Relaxed point defects in CaNbO4 (P-1)

Each is one defect in a periodic cell, named by the atoms that it adds and removes. Nearby atoms may have rearranged, and its site needn't be the most stable one. Unless it was free, the lattice is the bulk crystal's, which may come from another functional.

Nb in place of one Ca atom (Ca11Nb13O48, charge +3), loosely relaxed in r2SCAN:
72
Lattice="-3.4065 7.3209 5.962 -10.5776 -0.011 -0.0465 0.0448 -8.7931 5.9364" pbc="T T T"
Nb -6.533 -0.144 0.797
Nb -1.311 -0.139 0.983
O -7.579 1.195 2.12
O -5.969 -1.096 2.231
O -0.693 -1.188 2.325
O -2.148 1.106 2.331
O -8.713 2.933 3.384
O -7.172 0.99 3.473
O -2.547 -4.507 3.603
O -9.286 -2.327 3.645
O -7.699 -4.527 3.667
O -4.035 -2.29 3.651
O -1.759 0.954 3.694
O -3.272 3.173 3.68
Ca -6.175 -6.211 4.444
Ca -1.039 -6.134 4.443
Ca -10.962 -0.81 4.532
Ca -5.684 -0.8 4.5
Ca -10.324 4.536 4.492
Ca -4.984 4.616 4.596
Nb -8.645 -3.333 4.992
Nb -3.389 -3.297 5.019
Nb -8.001 2.037 4.996
Nb -2.71 2.133 5.064
O -8.81 6.155 5.446
O -10.019 -4.764 5.518
O -4.871 -4.62 5.506
O -9.419 0.715 5.463
O -4.163 0.77 5.46
O -3.53 6.31 5.548
O -6.576 3.2 5.614
O -2.386 -7.524 5.715
O -7.801 -7.374 5.717
O -7.145 -2.329 5.688
O -1.874 -2.222 5.701
O -11.842 3.232 5.742
O -6.825 0.681 6.042
O -2.121 -4.706 6.131
O -11.448 6.126 6.129
O -12.069 0.689 6.166
O -9.204 3.173 6.176
O -5.09 -7.557 6.329
O -9.835 -2.288 6.326
O -6.162 6.088 6.269
O -4.496 -2.271 6.45
O -3.925 3.179 6.401
O -10.173 -7.466 6.622
O -7.635 -4.811 6.586
Nb -11.254 -3.611 6.748
Nb -10.598 1.796 6.794
Nb -5.338 1.806 6.792
Nb -5.906 -3.594 6.919
Ca -8.286 -0.703 7.317
Ca -3.004 -0.691 7.347
Ca -12.935 4.688 7.328
Ca -7.709 4.67 7.308
Nb -8.931 -6.057 7.364
Ca -3.591 -6.056 7.375
O -10.409 -4.8 8.05
O -12.085 -2.512 8.23
O -9.906 0.808 8.173
O -4.726 0.778 8.167
O -6.316 2.95 8.192
O -5.268 -4.594 8.284
O -6.795 -2.366 8.26
O -11.432 2.987 8.25
O -11.664 -2.522 9.596
O -6.4 -2.501 9.621
O -13.273 -0.302 9.579
O -7.882 -0.289 9.57
Nb -12.587 -1.276 10.948
Nb -7.28 -1.275 10.978

Nb in place of one Ca atom (Ca11Nb13O48, charge -1), loosely relaxed in r2SCAN:
72
Lattice="-3.4065 7.3209 5.962 -10.5776 -0.011 -0.0465 0.0448 -8.7931 5.9364" pbc="T T T"
Nb -1.198 -0.079 0.836
Nb -6.772 0.001 1.221
O -8.322 1.025 1.976
O -0.509 -1.034 2.227
O -2.253 0.978 2.296
O -6.194 -1.237 2.41
O -8.542 3.129 3.293
O -2.525 -4.511 3.616
O -7.643 -4.443 3.636
O -4.061 -2.332 3.624
O -6.462 1.155 3.644
O -9.477 -2.489 3.688
O -1.855 0.851 3.668
O -3.274 3.093 3.687
Ca -6.238 -6.21 4.433
Ca -0.983 -6.199 4.537
Ca -10.929 -0.779 4.482
Ca -10.148 4.65 4.476
Ca -5.665 -0.819 4.626
Ca -4.912 4.615 4.6
Nb -7.751 1.988 4.651
Nb -3.386 -3.301 5.017
Nb -8.739 -3.413 5.069
Nb -2.655 2.1 5.094
O -9.319 0.806 5.225
O -3.405 6.328 5.416
O -7.955 -7.25 5.527
O -9.921 -4.889 5.523
O -4.87 -4.652 5.528
O -1.904 -2.177 5.581
O -4.085 0.718 5.569
O -6.503 3.175 5.594
O -11.763 3.274 5.644
O -2.533 -7.535 5.748
O -7.245 -2.311 5.748
O -8.831 6.135 5.769
O -2.124 -4.721 6.103
O -11.946 0.72 6.137
O -9.112 3.221 6.11
O -6.083 6.05 6.225
O -6.807 0.642 6.25
O -11.45 6.188 6.274
O -9.927 -2.343 6.446
O -4.579 -2.243 6.369
O -3.849 3.161 6.397
O -5.243 -7.583 6.527
O -10.496 -7.266 6.508
O -7.576 -4.829 6.521
Nb -10.417 1.905 6.676
Nb -5.342 1.771 6.822
Nb -5.965 -3.614 6.908
Nb -11.496 -3.523 7.015
Nb -9.04 -6.125 7.216
Ca -3.018 -0.702 7.314
Ca -12.889 4.705 7.316
Ca -7.721 4.665 7.281
Ca -3.617 -6.075 7.386
Ca -8.317 -0.77 7.392
O -10.504 -4.85 8.049
O -9.691 0.98 8.086
O -2.189 -2.861 8.169
O -4.731 0.803 8.242
O -6.244 3.009 8.192
O -11.348 3.052 8.19
O -5.235 -4.535 8.289
O -6.835 -2.41 8.316
O -13.293 -0.319 9.487
O -10.866 -2.041 9.618
O -6.51 -2.584 9.703
O -8.066 -0.454 9.694
Nb -12.272 -1.394 10.598
Nb -7.42 -1.389 11.129

Nb in place of one Ca atom (Ca11Nb13O48, charge -3), loosely relaxed in r2SCAN:
72
Lattice="-3.4065 7.3209 5.962 -10.5776 -0.011 -0.0465 0.0448 -8.7931 5.9364" pbc="T T T"
Nb -1.18 -0.068 0.796
Nb -6.771 0.022 1.256
O -8.319 1.045 1.973
O -0.511 -1.02 2.204
O -2.255 0.974 2.223
O -6.161 -1.227 2.42
O -8.616 3.092 3.373
O -2.502 -4.511 3.607
O -4.092 -2.385 3.615
O -1.919 0.775 3.604
O -3.485 2.944 3.597
O -9.38 -2.417 3.683
O -6.535 1.117 3.703
O -7.139 -4.204 4.217
Ca -6.183 -6.207 4.416
Ca -0.91 -6.17 4.521
Ca -10.886 -0.771 4.472
Ca -10.133 4.621 4.468
Ca -4.956 4.575 4.604
Ca -5.701 -0.837 4.656
Nb -7.835 1.939 4.731
Nb -8.578 -3.419 5.004
Nb -3.368 -3.313 5.015
Nb -2.682 2.087 4.998
O -9.269 0.718 5.205
O -11.789 3.26 5.24
O -3.401 6.277 5.397
O -7.903 -7.224 5.528
O -9.819 -4.882 5.5
O -1.889 -2.175 5.51
O -4.777 -4.698 5.621
O -4.126 0.687 5.565
O -6.547 3.177 5.647
O -2.509 -7.536 5.699
O -8.837 6.128 5.769
O -7.274 -2.188 5.921
O -2.06 -4.724 6.042
O -11.999 0.695 6.047
O -9.206 3.195 6.198
O -6.089 6.043 6.225
O -4.567 -2.218 6.326
O -6.809 0.653 6.332
O -3.855 3.176 6.312
O -11.458 6.197 6.342
O -10.447 -7.32 6.413
O -5.22 -7.592 6.548
O -9.958 -2.305 6.499
O -7.584 -4.828 6.838
Nb -5.326 1.781 6.799
Nb -10.628 1.971 6.815
Nb -5.967 -3.575 6.88
Nb -11.435 -3.502 6.964
Nb -9.025 -6.083 7.25
Ca -3.608 -6.032 7.306
Ca -2.998 -0.675 7.283
Ca -7.751 4.627 7.284
Ca -12.937 4.704 7.301
Ca -8.378 -0.738 7.39
O -11.785 2.873 7.875
O -10.518 -4.882 8.023
O -2.156 -2.825 8.079
O -9.79 0.913 8.103
O -4.647 0.873 8.238
O -6.205 3.036 8.184
O -5.158 -4.382 8.286
O -6.801 -2.358 8.326
O -13.284 -0.356 9.479
O -6.501 -2.583 9.71
O -10.913 -2.088 9.683
O -8.056 -0.471 9.702
Nb -12.282 -1.373 10.658
Nb -7.41 -1.411 11.137

Nb in place of one Ca atom (Ca11Nb13O48, charge -2, atomic moments summing to 0.9 μB), loosely relaxed in r2SCAN:
72
Lattice="-3.4065 7.3209 5.962 -10.5776 -0.011 -0.0465 0.0448 -8.7931 5.9364" pbc="T T T"
Nb -1.183 -0.064 0.828
Nb -6.806 -0.006 1.194
O -8.264 0.948 2.034
O -0.5 -1.029 2.224
O -2.313 0.937 2.3
O -6.184 -1.214 2.405
O -8.552 3.095 3.301
O -2.49 -4.488 3.624
O -7.646 -4.445 3.638
O -4.042 -2.32 3.613
O -9.481 -2.499 3.685
O -1.89 0.823 3.669
O -6.392 1.199 3.732
O -3.285 3.08 3.683
Ca -6.248 -6.212 4.456
Ca -10.925 -0.779 4.475
Ca -10.156 4.648 4.472
Ca -0.984 -6.191 4.563
Ca -5.654 -0.817 4.619
Ca -4.926 4.612 4.589
Nb -7.746 1.991 4.663
Nb -3.369 -3.279 5.021
Nb -8.741 -3.402 5.089
Nb -2.661 2.091 5.091
O -9.318 0.798 5.242
O -3.409 6.285 5.393
O -7.969 -7.285 5.548
O -9.914 -4.891 5.544
O -4.842 -4.647 5.51
O -1.901 -2.147 5.585
O -4.083 0.713 5.591
O -6.514 3.192 5.629
O -11.764 3.26 5.634
O -2.548 -7.53 5.748
O -7.244 -2.27 5.73
O -8.807 6.101 5.727
O -2.125 -4.702 6.111
O -11.949 0.714 6.14
O -9.116 3.217 6.129
O -11.448 6.138 6.231
O -6.085 6.053 6.194
O -4.575 -2.224 6.343
O -6.811 0.643 6.296
O -7.521 -4.787 6.435
O -3.846 3.16 6.393
O -5.261 -7.589 6.504
O -10.52 -7.316 6.487
O -9.919 -2.337 6.453
Nb -10.423 1.9 6.682
Nb -5.345 1.776 6.832
Nb -5.965 -3.616 6.879
Nb -11.501 -3.51 7.057
Nb -9.01 -6.135 7.199
Ca -3.027 -0.698 7.318
Ca -12.896 4.704 7.314
Ca -7.71 4.682 7.278
Ca -3.625 -6.08 7.374
Ca -8.319 -0.772 7.395
O -10.543 -4.792 8.09
O -9.702 0.977 8.099
O -2.228 -2.835 8.177
O -11.361 3.044 8.192
O -6.22 3.029 8.201
O -5.24 -4.535 8.272
O -6.826 -2.397 8.292
O -4.726 0.819 8.26
O -13.295 -0.306 9.49
O -10.877 -2.037 9.603
O -6.487 -2.568 9.679
O -8.074 -0.452 9.685
Nb -12.299 -1.422 10.586
Nb -7.422 -1.401 11.119

Nb in place of one O atom (Ca12Nb13O47, charge +1), loosely relaxed in r2SCAN:
72
Lattice="-3.4065 7.3209 5.962 -10.5776 -0.011 -0.0465 0.0448 -8.7931 5.9364" pbc="T T T"
O -8.312 -1.117 0.877
Nb -1.313 -0.256 0.947
Nb -6.551 -0.055 1.227
O -10.029 0.959 1.364
O -2.22 0.997 2.298
O -6.039 -1.38 2.383
O -0.51 -1.194 2.389
Nb -8.989 -0.076 2.611
O -7.164 0.956 3.005
O -8.405 3.39 3.398
O -2.641 -4.654 3.519
O -4.033 -2.407 3.544
O -7.621 -4.353 3.593
O -9 -1.908 3.601
O -1.838 0.897 3.667
O -3.328 3.118 3.679
Ca -1.038 -6.096 4.413
Ca -10.196 4.574 4.411
Ca -6.303 -6.152 4.491
Ca -4.986 4.606 4.533
Ca -5.601 -0.915 4.566
Ca -11.112 -0.801 4.632
O -9.476 0.809 4.628
Nb -7.905 2.068 4.559
Nb -3.377 -3.375 4.942
Nb -8.643 -3.188 5.037
Nb -2.727 2.091 5.047
O -10.023 -4.523 5.293
O -1.93 -2.23 5.44
O -4.813 -4.688 5.542
O -4.143 0.693 5.452
O -6.492 3.107 5.475
O -3.497 6.271 5.551
O -2.28 -7.663 5.716
O -11.852 3.276 5.659
O -8.876 6.146 5.709
O -7.19 -2.112 5.826
O -7.663 -7.46 5.914
O -6.883 0.634 5.956
O -9.121 3.003 6.042
O -2.098 -4.732 6.058
O -7.438 -4.566 6.059
O -12.018 0.71 6.198
O -4.531 -2.241 6.301
O -9.875 -2.16 6.35
O -3.947 3.077 6.387
O -6.15 5.937 6.369
O -4.941 -7.641 6.635
Nb -5.426 1.698 6.711
Nb -10.588 1.926 6.747
Nb -5.921 -3.548 6.852
Nb -11.456 -3.442 6.917
Ca -8.973 -5.771 7.146
Ca -13.065 4.483 7.342
Ca -7.802 4.559 7.274
Ca -3.538 -5.972 7.359
Ca -8.2 -0.728 7.449
Ca -3.067 -0.704 7.457
O -2.111 -2.649 8.037
O -9.765 0.934 8.039
O -10.636 -4.587 8.132
O -4.818 0.69 8.141
O -6.406 2.826 8.108
O -5.288 -4.559 8.237
O -11.391 3.086 8.17
O -6.806 -2.393 8.33
O -6.512 -2.579 9.719
O -8.06 -0.383 9.77
O -13.24 -0.207 9.844
O -11.145 -2.236 9.996
Nb -12.351 -1.379 10.995
Nb -7.38 -1.364 11.147

Nb in place of one O atom (Ca12Nb13O47, charge +3), loosely relaxed in r2SCAN:
72
Lattice="-3.4065 7.3209 5.962 -10.5776 -0.011 -0.0465 0.0448 -8.7931 5.9364" pbc="T T T"
Nb -1.325 -0.058 0.836
O -8.382 -0.833 0.958
Nb -6.493 -0.072 1.337
O -5.921 -1.497 2.318
O -10.834 -0.737 2.286
O -2.273 0.996 2.307
Nb -8.864 -0.055 2.818
O -9.066 1.898 3.102
O -6.824 0.744 3.306
O -7.687 -4.319 3.505
O -2.413 -4.49 3.595
O -3.786 -2.269 3.647
O -8.89 -1.863 3.6
O -1.888 0.907 3.668
O -3.28 3.195 3.661
Ca -0.989 -6.156 4.497
Ca -6.277 -6.1 4.454
Ca -5.499 -0.872 4.528
Ca -10.265 4.613 4.475
Ca -5.007 4.625 4.541
Ca -11.209 -0.791 4.63
Nb -7.846 1.766 4.797
Nb -3.296 -3.331 5.045
Nb -8.51 -3.214 4.998
Nb -2.707 2.165 5.039
O -9.396 0.56 5.314
O -10.015 -4.505 5.353
O -6.493 3.04 5.393
O -4.747 -4.619 5.5
O -4.121 0.76 5.493
O -3.511 6.203 5.542
O -11.81 3.317 5.645
O -2.486 -7.583 5.672
O -9.014 6.172 5.665
O -7.682 -7.499 5.761
O -7.125 -2.108 5.763
O -9.078 3.063 5.834
O -1.915 -2.158 5.856
O -7.393 -4.582 6.046
O -6.847 0.625 6.109
O -10.454 -7.468 6.247
O -2.005 -4.683 6.182
O -9.797 -2.158 6.205
O -12.024 0.766 6.174
O -6.153 6.024 6.29
O -4.489 -2.221 6.387
O -3.923 3.152 6.387
O -5.028 -7.625 6.625
Nb -10.512 1.892 6.66
Nb -11.181 -3.5 6.809
Nb -5.325 1.759 6.787
Nb -5.899 -3.519 6.87
Ca -8.972 -5.883 7.017
Ca -13.046 4.619 7.264
Ca -7.689 4.569 7.282
Ca -3.574 -6.015 7.352
Ca -8.306 -0.702 7.386
Ca -2.989 -0.656 7.405
O -9.706 1.096 8.085
O -11.378 3.15 8.076
O -5.315 -4.575 8.233
O -10.285 -4.378 8.165
O -4.745 0.733 8.184
O -6.212 2.961 8.188
O -12.079 -2.395 8.305
O -6.905 -2.436 8.292
O -13.14 -0.186 9.596
O -6.638 -2.64 9.686
O -11.67 -2.477 9.68
O -8.157 -0.421 9.713
Nb -12.571 -1.201 10.995
Nb -7.482 -1.385 11.097

Nb in place of one O atom (Ca12Nb13O47, charge +5), loosely relaxed in r2SCAN:
72
Lattice="-3.4065 7.3209 5.962 -10.5776 -0.011 -0.0465 0.0448 -8.7931 5.9364" pbc="T T T"
Nb -1.431 -0.298 0.817
Nb -6.721 -0.31 1.317
O -0.629 -1.107 2.233
O -2.014 1.164 2.226
Ca -10.349 2.13 2.186
O -6.171 -1.615 2.439
O -6.881 0.937 3.116
O -8.336 2.972 3.122
O -7.728 -4.552 3.546
O -2.468 -4.558 3.612
O -3.783 -2.242 3.624
O -1.482 1.109 3.581
O -3.389 3.049 3.629
O -9.449 -2.51 3.668
Ca -6.101 -6.038 4.266
Ca -0.983 -6.152 4.517
Ca -10.942 -0.866 4.497
Ca -5.492 -0.822 4.486
Ca -4.979 4.498 4.525
Ca -10.4 4.795 4.655
Nb -7.809 1.864 4.772
Nb -8.713 -3.484 4.995
Nb -3.19 -3.273 5.014
Nb -2.666 2.108 5.023
O -9.314 0.712 5.191
O -3.57 6.183 5.425
O -4.718 -4.555 5.517
O -4.014 0.708 5.486
O -6.502 3.047 5.55
O -10.081 -4.698 5.597
O -7.063 -2.356 5.587
O -2.797 -7.641 5.743
O -11.834 3.286 5.658
O -1.79 -2.161 5.803
O -9.095 3.142 5.818
O -8.914 6.254 5.864
O -6.73 0.58 5.974
O -10.764 -7.585 6.147
O -11.908 0.729 6.08
O -6.244 5.858 6.138
O -7.314 -4.88 6.172
O -2.055 -4.663 6.223
O -11.546 6.138 6.347
O -9.676 -2.321 6.42
O -4.406 -2.173 6.397
O -3.89 3.105 6.367
O -8.167 -7.458 6.605
Nb -10.48 1.922 6.632
Nb -5.859 -3.379 6.696
O -5.573 -7.356 6.816
Nb -5.266 1.715 6.8
Nb -11.199 -3.531 6.933
Ca -3.563 -6.049 7.312
Ca -8.26 -0.708 7.285
Ca -7.72 4.486 7.339
Ca -2.822 -0.58 7.431
Ca -13.017 4.593 7.354
Nb -6.992 -6.152 7.644
O -9.515 1.138 7.977
O -5.599 -4.838 8.136
O -11.381 3.008 8.122
O -6.726 -2.372 8.205
O -4.664 0.707 8.198
O -6.244 2.863 8.197
O -11.983 -2.197 8.327
O -10.766 -4.523 8.425
O -6.451 -2.629 9.574
O -8.3 -0.603 9.645
O -11.685 -2.308 9.714
O -12.975 -0.063 9.729
Nb -7.425 -1.536 10.935
Nb -12.681 -1.19 11.124

Nb in place of one O atom (Ca12Nb13O47, charge +7), loosely relaxed in r2SCAN:
72
Lattice="-3.4065 7.3209 5.962 -10.5776 -0.011 -0.0465 0.0448 -8.7931 5.9364" pbc="T T T"
Nb -1.327 -0.28 0.813
Nb -6.65 -0.345 1.176
O -0.644 -1.2 2.191
O -8.056 0.882 2.188
O -1.995 1.112 2.185
O -6.115 -1.575 2.377
Ca -10.312 1.923 2.517
O -6.958 0.989 3.207
O -8.265 3.167 3.308
O -7.732 -4.582 3.56
O -2.445 -4.561 3.641
O -9.378 -2.389 3.639
O -1.61 0.985 3.58
O -3.439 2.989 3.603
O -3.772 -2.226 3.682
Ca -6.07 -6.052 4.213
Ca -1 -6.171 4.51
Ca -10.994 -0.897 4.497
Ca -5.515 -0.842 4.502
Ca -5.046 4.41 4.514
Ca -10.271 4.751 4.569
Nb -8.749 -3.448 4.945
Nb -3.171 -3.301 5.026
O -9.516 0.93 5.001
Nb -7.912 2.046 4.969
Nb -2.716 2.099 5.025
O -3.708 6.113 5.132
O -10.155 -4.654 5.436
O -4.751 -4.57 5.531
O -7.028 -2.404 5.534
O -4.101 0.711 5.475
O -11.827 3.292 5.589
O -2.604 -7.628 5.706
O -6.508 3.132 5.7
O -8.816 6.318 5.745
O -1.775 -2.217 5.819
O -6.844 0.64 5.964
O -12.001 0.726 6.059
O -9.098 3.212 6.052
O -6.155 5.9 6.137
O -11.551 6.294 6.205
O -10.224 -7.834 6.329
O -7.476 -4.941 6.256
O -2.074 -4.707 6.251
O -9.637 -2.374 6.43
O -4.392 -2.158 6.437
O -3.868 3.076 6.395
Nb -10.573 1.89 6.646
O -5.846 -7.259 6.739
Nb -5.821 -3.341 6.659
Nb -5.292 1.706 6.824
Nb -11.17 -3.628 6.918
Ca -3.548 -6.082 7.295
Ca -8.264 -0.753 7.328
Ca -12.958 4.563 7.348
Ca -2.847 -0.596 7.367
Ca -7.601 4.557 7.406
Nb -7.005 -5.965 7.736
O -9.67 0.961 7.93
O -11.418 2.973 8.142
O -5.57 -4.841 8.156
O -6.77 -2.432 8.178
O -4.767 0.646 8.195
O -6.214 2.882 8.235
O -11.885 -2.203 8.29
O -10.726 -4.673 8.371
O -6.406 -2.671 9.522
O -11.279 -2.169 9.608
O -8.076 -0.461 9.644
O -13.19 -0.146 9.602
Nb -12.809 -1.486 10.753
Nb -7.261 -1.52 10.867

Nb in place of one O atom (Ca12Nb13O47, charge +2, atomic moments summing to 0.9 μB), loosely relaxed in r2SCAN:
72
Lattice="-3.4065 7.3209 5.962 -10.5776 -0.011 -0.0465 0.0448 -8.7931 5.9364" pbc="T T T"
O -8.258 -1.067 0.961
Nb -1.325 -0.247 0.953
Nb -6.46 -0.055 1.107
O -10.072 0.953 1.29
O -2.229 0.992 2.308
O -5.912 -1.223 2.383
O -0.512 -1.155 2.419
Nb -9.105 -0.079 2.635
O -7.345 0.959 2.897
O -8.357 3.444 3.412
O -2.579 -4.627 3.51
O -7.612 -4.321 3.603
O -4.082 -2.481 3.553
O -9.026 -1.914 3.608
O -1.831 0.904 3.671
O -3.331 3.121 3.687
Ca -1.003 -6.087 4.404
Ca -10.223 4.545 4.386
Ca -6.306 -6.136 4.485
O -9.466 0.796 4.523
Ca -4.967 4.613 4.527
Ca -5.591 -0.945 4.599
Nb -7.885 2.123 4.572
Ca -11.148 -0.82 4.685
Nb -3.377 -3.406 4.955
Nb -8.662 -3.189 5.05
Nb -2.73 2.092 5.051
O -10.018 -4.53 5.307
O -4.133 0.684 5.447
O -1.988 -2.209 5.504
O -6.486 3.123 5.47
O -4.803 -4.713 5.561
O -3.487 6.237 5.591
O -2.263 -7.664 5.695
O -11.864 3.293 5.671
O -8.878 6.161 5.681
O -7.208 -2.123 5.844
O -7.64 -7.475 5.91
O -6.88 0.648 5.912
O -7.439 -4.576 6.049
O -9.124 2.966 6.015
O -2.085 -4.744 6.05
O -12.007 0.723 6.217
O -4.55 -2.267 6.315
O -9.897 -2.158 6.361
O -3.953 3.065 6.392
O -6.159 5.948 6.356
O -4.922 -7.62 6.604
Nb -5.412 1.673 6.719
Nb -10.617 1.949 6.785
Nb -5.934 -3.568 6.862
Nb -11.458 -3.463 6.929
Ca -8.941 -5.801 7.165
Ca -13.079 4.497 7.324
Ca -7.777 4.551 7.281
Ca -3.528 -5.953 7.372
Ca -3.062 -0.76 7.44
Ca -8.203 -0.715 7.431
O -9.768 0.941 8.046
O -10.623 -4.617 8.127
O -2.103 -2.7 8.074
O -4.831 0.645 8.135
O -6.368 2.832 8.103
O -5.314 -4.586 8.248
O -11.386 3.131 8.185
O -6.828 -2.401 8.326
O -6.509 -2.573 9.706
O -8.024 -0.356 9.751
O -13.226 -0.219 9.83
O -11.183 -2.275 10.063
Nb -12.386 -1.373 11.018
Nb -7.328 -1.342 11.102

Nb in place of one O atom (Ca12Nb13O47, charge +4, atomic moments summing to 0.9 μB), loosely relaxed in r2SCAN:
72
Lattice="-3.4065 7.3209 5.962 -10.5776 -0.011 -0.0465 0.0448 -8.7931 5.9364" pbc="T T T"
Nb -1.435 -0.297 0.814
Nb -6.727 -0.251 1.288
O -0.624 -1.103 2.234
O -2.018 1.163 2.229
Ca -10.346 2.115 2.19
O -6.127 -1.555 2.408
O -6.893 0.924 3.165
O -8.362 2.979 3.162
O -7.721 -4.541 3.543
O -2.436 -4.537 3.606
O -3.789 -2.236 3.631
O -1.487 1.101 3.586
O -3.387 3.04 3.636
O -9.399 -2.476 3.667
Ca -6.113 -6.043 4.287
Ca -0.973 -6.153 4.525
Ca -10.936 -0.873 4.502
Ca -5.528 -0.835 4.491
Ca -4.993 4.503 4.507
Ca -10.388 4.783 4.654
Nb -7.799 1.859 4.771
Nb -8.679 -3.46 5.003
Nb -3.199 -3.277 5.014
Nb -2.67 2.101 5.032
O -9.327 0.72 5.185
O -3.576 6.173 5.428
O -4.701 -4.566 5.477
O -4.025 0.702 5.488
O -10.067 -4.682 5.588
O -7.083 -2.327 5.627
O -6.49 3.044 5.551
O -11.83 3.275 5.653
O -2.785 -7.641 5.751
O -1.789 -2.166 5.804
O -8.921 6.233 5.831
O -9.091 3.139 5.852
O -6.736 0.581 6.009
O -10.767 -7.592 6.147
O -7.271 -4.865 6.128
O -11.916 0.72 6.085
O -6.25 5.862 6.142
O -2.053 -4.674 6.219
O -11.533 6.119 6.315
O -9.695 -2.308 6.413
O -4.4 -2.197 6.41
O -3.879 3.101 6.377
O -8.188 -7.496 6.58
Nb -10.479 1.914 6.634
Nb -5.851 -3.421 6.727
O -5.556 -7.371 6.75
Nb -5.267 1.716 6.805
Nb -11.199 -3.54 6.923
Ca -3.593 -6.055 7.312
Ca -8.259 -0.72 7.288
Ca -7.738 4.509 7.345
Ca -2.832 -0.597 7.43
Ca -13.001 4.607 7.35
Nb -7.033 -6.146 7.662
O -9.535 1.121 7.986
O -5.549 -4.784 8.142
O -11.383 3.011 8.118
O -6.781 -2.377 8.202
O -4.665 0.709 8.205
O -6.229 2.885 8.194
O -11.986 -2.211 8.318
O -10.766 -4.536 8.415
O -6.48 -2.617 9.579
O -8.29 -0.581 9.642
O -11.669 -2.32 9.704
O -12.982 -0.085 9.72
Nb -7.446 -1.521 10.946
Nb -12.671 -1.207 11.124

O in place of one Ca atom (Ca11Nb12O49, charge -2), loosely relaxed in r2SCAN:
72
Lattice="-3.4065 7.3209 5.962 -10.5776 -0.011 -0.0465 0.0448 -8.7931 5.9364" pbc="T T T"
Nb -1.282 -0.164 0.844
Nb -6.615 -0.14 0.873
O -5.973 -1.197 2.247
O -7.368 1.091 2.248
O -0.647 -1.152 2.26
O -2.244 1.003 2.26
O -2.431 -4.482 3.623
O -7.658 -4.433 3.553
O -3.956 -2.289 3.6
O -9.146 -2.196 3.571
O -1.87 0.85 3.637
O -6.977 0.956 3.609
O -9.326 2.499 3.592
O -3.355 3.086 3.641
O -8.27 3.538 3.667
Ca -6.275 -6.154 4.504
Ca -0.947 -6.174 4.534
Ca -10.911 -0.813 4.469
Ca -5.645 -0.83 4.502
Ca -10.321 4.566 4.472
Ca -5.05 4.581 4.503
Nb -8.616 -3.277 4.967
Nb -3.324 -3.271 5.021
Nb -7.997 2.047 5.004
Nb -2.703 2.091 5.03
O -10.167 -4.472 5.208
O -7.652 -7.639 5.495
O -4.753 -4.641 5.456
O -9.417 0.649 5.527
O -4.166 0.741 5.479
O -8.824 6.109 5.487
O -3.536 6.078 5.498
O -11.804 3.174 5.639
O -2.481 -7.543 5.66
O -7.153 -2.13 5.692
O -1.873 -2.14 5.657
O -6.495 3.2 5.696
O -7.388 -4.651 6.017
O -12.088 0.658 6.119
O -6.829 0.712 6.14
O -6.179 6.052 6.144
O -10.451 -7.628 6.214
O -2.134 -4.685 6.154
O -11.487 6.056 6.166
O -9.772 -2.222 6.34
O -4.522 -2.225 6.328
O -5.083 -7.608 6.356
O -9.126 3.083 6.375
O -3.851 3.12 6.408
Nb -11.198 -3.6 6.766
Nb -5.973 -3.603 6.779
Nb -10.595 1.745 6.783
Nb -5.323 1.802 6.815
Ca -3.616 -6.052 7.296
Ca -8.299 -0.707 7.299
Ca -3.022 -0.705 7.316
Ca -12.952 4.698 7.293
Ca -7.683 4.694 7.293
O -12.185 -2.409 8.147
O -11.477 3.008 8.146
O -5.283 -4.57 8.181
O -10.594 -4.499 8.171
O -6.835 -2.38 8.188
O -10.021 0.757 8.211
O -4.739 0.767 8.216
O -6.208 3.005 8.21
O -11.844 -2.587 9.535
O -13.247 -0.302 9.504
O -6.453 -2.531 9.562
O -7.992 -0.327 9.562
Nb -12.626 -1.281 10.933
Nb -7.364 -1.329 10.965

O in place of one Ca atom (Ca11Nb12O49, charge -4), loosely relaxed in r2SCAN:
72
Lattice="-3.4065 7.3209 5.962 -10.5776 -0.011 -0.0465 0.0448 -8.7931 5.9364" pbc="T T T"
Nb -1.317 -0.173 0.846
Nb -6.884 -0.082 1.121
O -8.293 0.496 2.072
O -6.062 -1.327 2.275
O -0.682 -1.16 2.272
O -2.257 0.988 2.289
O -7.721 -4.481 3.535
O -2.476 -4.528 3.641
O -9.249 -2.3 3.628
O -3.925 -2.295 3.599
O -8.333 3.269 3.57
O -1.894 0.821 3.668
O -6.387 1.153 3.721
O -3.408 3.035 3.689
Ca -10.221 4.632 4.448
Ca -6.292 -6.144 4.468
Ca -5.612 -0.856 4.481
Ca -10.918 -0.808 4.451
Ca -5.1 4.591 4.528
Ca -1.008 -6.264 4.561
Nb -7.735 1.88 4.721
Nb -8.645 -3.348 5.017
Nb -3.334 -3.286 5.031
Nb -2.704 2.076 5.08
O -9.378 0.753 5.241
O -7.638 -7.694 5.327
O -10.187 -4.576 5.273
O -4.798 -4.616 5.482
O -3.557 6.028 5.549
O -4.127 0.685 5.574
O -11.784 3.185 5.583
O -8.795 6.062 5.564
O -1.847 -2.196 5.653
O -7.187 -2.138 5.691
O -6.495 3.164 5.683
O -2.573 -7.551 5.78
O -7.369 -4.665 6.032
O -11.466 5.981 6.041
O -10.511 -7.65 6.147
O -12.012 0.663 6.097
O -2.196 -4.731 6.156
O -9.144 3.15 6.232
O -6.203 6.021 6.179
O -4.517 -2.226 6.323
O -6.86 0.683 6.298
O -5.207 -7.643 6.531
O -9.758 -2.347 6.461
O -3.829 3.099 6.451
Nb -10.474 1.845 6.666
Nb -11.237 -3.727 6.821
Nb -6.002 -3.562 6.839
Nb -5.337 1.773 6.839
Ca -2.992 -0.69 7.294
Ca -12.934 4.746 7.288
Ca -7.758 4.66 7.272
Ca -3.684 -6.109 7.363
Ca -8.287 -0.756 7.373
O -12.207 -2.463 8.123
O -9.822 0.892 8.096
O -11.499 2.983 8.108
O -10.836 -4.771 8.212
O -5.256 -4.523 8.207
O -6.595 -2.151 8.227
O -6.212 3.002 8.221
O -4.725 0.784 8.259
O -8.182 -4.209 9.048
O -11.905 -2.674 9.519
O -13.282 -0.391 9.478
O -6.211 -2.265 9.616
O -8.166 -0.43 9.653
Nb -12.631 -1.334 10.931
Nb -7.491 -1.375 11.083
